Relaxed structures: P4mm BaTiO3(110) on P21/c LaTaO4(100)

2 cells of BaTiO3(110) on 1 of LaTaO4(100), with [1-10] along [010]; the film is strained by −1.1% and −3.4% in the plane and +2.2% along its normal. The learned potential PET-MAD placed the film on the substrate, for up to three pairs of terminations. DFT then relaxed up to 6 Å on each side of the interface, with the rest of the substrate held and the rest of the film rigid, and the same atoms of each slab alone.

The interface (14 Ba, 12 La, 90 O, 12 Ta and 14 Ti atoms), relaxed in r2SCAN+rVV10:
142
Lattice="5.5612 0 0 0 7.7989 0 0 0 56" pbc="T T F"
O 0.044 1.826 7.007
O 2.738 5.723 7.008
O 2.841 1.549 7.323
O 5.502 5.449 7.323
La 4.105 3.585 7.619
La 4.237 7.484 7.627
Ta 1.314 1.712 8.434
Ta 1.468 5.61 8.435
O 1.811 3.674 8.529
O 0.972 7.573 8.525
O 5.115 2.254 9.456
O 3.227 6.155 9.458
O 2.341 1.475 10.167
O 0.441 5.376 10.168
O 4.637 0.027 11.057
Ta 4.073 1.917 11.076
O 3.706 3.927 11.059
Ta 4.27 5.817 11.077
O 5.506 2.197 12.337
O 2.836 6.096 12.337
La 1.271 0.104 12.386
La 1.509 4.004 12.386
O 2.873 1.884 12.679
O 5.469 5.783 12.679
O 0.092 0.253 14.43
O 2.689 4.153 14.43
La 4.052 2.033 14.723
La 4.29 5.932 14.723
O 0.056 3.839 14.772
O 2.725 7.739 14.772
Ta 1.301 0.177 16.035
O 1.86 2.111 16.04
Ta 1.479 4.077 16.035
O 0.921 6.011 16.04
O 5.09 0.714 16.885
O 3.252 4.613 16.885
O 0.471 3.814 17.691
O 2.31 7.713 17.691
Ta 4.082 0.451 18.541
O 3.702 2.416 18.535
Ta 4.26 4.35 18.541
O 4.64 6.316 18.535
O 5.506 0.688 19.804
O 2.836 4.587 19.804
La 1.509 2.494 19.853
La 1.271 6.394 19.853
O 2.873 0.375 20.146
O 5.469 4.274 20.146
O 2.689 2.643 21.897
O 0.092 6.543 21.897
La 4.052 0.524 22.19
O 0.056 2.33 22.238
La 4.29 4.423 22.19
O 2.725 6.23 22.238
O 1.858 0.599 23.516
Ta 1.484 2.581 23.498
O 0.937 4.503 23.537
Ta 1.29 6.487 23.5
O 3.225 3.034 24.394
O 5.114 6.947 24.388
O 0.46 2.284 25.131
O 2.304 6.244 25.168
O 4.568 4.716 25.995
O 3.78 0.811 26.052
Ta 4.24 2.742 26.094
Ta 4.091 6.631 26.098
La 1.473 0.871 27.013
La 1.311 4.745 27.019
O 0.054 6.814 27.245
O 2.782 2.922 27.302
O 5.473 2.705 27.571
O 2.972 6.53 27.672
O 0.963 0.84 29.314
O 0.841 4.808 29.332
Ba 4.814 6.755 29.876
Ba 4.908 2.824 30.166
O 2.238 2.836 30.657
O 2.217 6.72 30.721
Ti 1.971 0.897 30.815
Ti 1.948 4.823 30.792
O 3.633 0.873 31.907
O 3.629 4.78 31.907
O 0.747 0.911 32.09
O 0.756 4.76 32.097
Ti 4.761 0.919 33.413
Ti 4.756 4.829 33.4
O 4.889 2.822 33.459
Ba 2.069 2.852 33.508
Ba 2.061 6.745 33.506
O 4.9 6.726 33.472
O 3.494 0.883 34.814
O 3.497 4.786 34.812
O 0.727 0.888 34.92
O 0.729 4.784 34.923
Ti 1.969 0.904 36.313
O 2.134 2.832 36.312
Ba 4.825 2.845 36.311
Ti 1.969 4.804 36.313
O 2.134 6.732 36.312
Ba 4.825 6.745 36.311
O 0.733 0.886 37.718
O 0.733 4.786 37.718
O 3.513 0.886 37.783
O 3.513 4.785 37.783
Ti 4.75 0.904 39.188
Ba 2.044 2.845 39.186
O 4.915 2.832 39.187
Ti 4.75 4.804 39.188
Ba 2.044 6.745 39.186
O 4.915 6.732 39.187
O 3.514 0.886 40.592
O 3.514 4.786 40.592
O 0.732 0.886 40.657
O 0.732 4.785 40.657
Ti 1.969 0.904 42.062
O 2.134 2.832 42.061
Ba 4.825 2.845 42.06
Ti 1.969 4.804 42.062
O 2.134 6.732 42.061
Ba 4.825 6.745 42.06
O 0.733 0.886 43.466
O 3.513 0.886 43.531
O 0.733 4.786 43.466
O 3.513 4.785 43.531
Ba 2.056 2.84 44.896
O 4.899 2.836 44.944
Ba 2.056 6.739 44.896
O 4.899 6.735 44.944
Ti 4.743 0.895 44.956
Ti 4.743 4.794 44.956
O 0.732 0.887 46.315
O 0.732 4.787 46.315
O 3.575 0.888 46.401
O 3.575 4.788 46.401
Ti 1.856 0.892 47.726
Ti 1.856 4.792 47.726
O 2.234 2.838 47.835
O 2.234 6.738 47.835
Ba 4.848 2.841 47.939
Ba 4.848 6.74 47.939
O 0.658 0.89 48.994
O 0.658 4.789 48.994

The strained slab of P4mm BaTiO3(110) alone (14 Ba, 42 O and 14 Ti atoms), relaxed in r2SCAN+rVV10:
70
Lattice="5.5612 0 0 0 7.7989 0 0 0 33.6" pbc="T T F"
O 0.637 0.892 7.006
O 0.637 4.792 7.006
Ba 4.838 2.842 8.065
Ba 4.838 6.742 8.067
O 2.22 2.842 8.161
O 2.22 6.741 8.161
Ti 1.846 0.893 8.26
Ti 1.846 4.792 8.26
O 3.564 0.892 9.585
O 3.564 4.791 9.585
O 0.725 0.892 9.681
O 0.725 4.791 9.681
Ti 4.735 0.896 11.039
O 4.885 2.84 11.044
Ti 4.735 4.795 11.039
O 4.885 6.74 11.043
Ba 2.049 2.843 11.08
Ba 2.049 6.743 11.08
O 3.485 0.89 12.443
O 3.485 4.79 12.443
O 0.712 0.89 12.531
O 0.712 4.79 12.531
Ti 1.955 0.906 13.925
O 2.12 2.834 13.925
Ba 4.811 2.846 13.924
Ti 1.955 4.805 13.925
O 2.12 6.733 13.925
Ba 4.811 6.746 13.924
O 0.719 0.888 15.33
O 0.719 4.787 15.33
O 3.499 0.887 15.395
O 3.499 4.787 15.395
Ti 4.736 0.906 16.8
Ba 2.03 2.846 16.798
O 4.901 2.834 16.799
Ti 4.736 4.805 16.8
Ba 2.03 6.746 16.798
O 4.901 6.733 16.799
O 3.5 0.888 18.204
O 3.5 4.787 18.204
O 0.719 0.887 18.269
O 0.719 4.787 18.269
Ti 1.955 0.906 19.674
O 2.12 2.834 19.673
Ba 4.811 2.846 19.672
Ti 1.955 4.805 19.674
O 2.12 6.733 19.673
Ba 4.811 6.746 19.672
O 0.719 0.888 21.078
O 3.499 0.887 21.144
O 0.719 4.787 21.078
O 3.499 4.787 21.144
Ba 2.042 2.842 22.508
Ba 2.042 6.741 22.508
Ti 4.729 0.896 22.568
O 4.885 2.837 22.556
Ti 4.729 4.796 22.568
O 4.885 6.737 22.556
O 0.718 0.889 23.927
O 0.718 4.788 23.927
O 3.561 0.89 24.013
O 3.561 4.789 24.013
Ti 1.842 0.894 25.338
Ti 1.842 4.793 25.338
O 2.22 2.84 25.447
O 2.22 6.739 25.447
Ba 4.834 2.842 25.552
Ba 4.834 6.742 25.552
O 0.644 0.891 26.606
O 0.644 4.791 26.606
